Relaxed crystal structures

YOS (P-3m1), relaxed in r2SCAN+rVV10:
{"group": "P-3m1", "cell": {"a": 3.835, "c": 8.371}, "sites": [["Y", "2d", "1/3", "2/3", 0.329], ["O", "2d", "1/3", "2/3", 0.6015], ["S", "2c", 0, 0, 0.122]]}

YOS (I4/mmm), relaxed in r2SCAN+rVV10:
{"group": "I4/mmm", "cell": {"a": 3.809, "c": 14.534}, "sites": [["Y", "4e", 0, 0, 0.1707], ["O", "4d", 0, 0.5, 0.25], ["S", "4e", 0, 0, 0.4279]]}

LaOS (C2/m), relaxed in r2SCAN+rVV10:
{"group": "C2/m", "cell": {"a": 5.736, "b": 5.791, "c": 7.062, "beta": 102.25}, "sites": [["La", "4i", 0.2883, 0, 0.179], ["O", "4g", 0, 0.2551, 0], ["S", "4i", 0.856, 0, 0.3809]]}

YS2F (Cmmm), relaxed in r2SCAN+rVV10:
{"group": "Cmmm", "cell": {"a": 8.582, "b": 5.066, "c": 4.295}, "sites": [["Y", "2a", 0, 0, 0], ["F", "2d", 0, 0, 0.5], ["S", "4g", 0.377, 0, 0]]}

CsYSCl2 (P4/mmm), relaxed in r2SCAN+rVV10:
{"group": "P4/mmm", "cell": {"a": 5.374, "c": 5.22}, "sites": [["Cs", "1d", 0.5, 0.5, 0.5], ["Y", "1a", 0, 0, 0], ["S", "1b", 0, 0, 0.5], ["Cl", "2f", 0, 0.5, 0]]}

YBS3 (R32), relaxed in r2SCAN+rVV10:
{"group": "R32", "cell": {"a": 5.989, "c": 10.721}, "sites": [["B", "3a", 0, 0, 0], ["Y", "3b", 0, 0, 0.5], ["S", "9d", 0.3029, 0, 0]]}
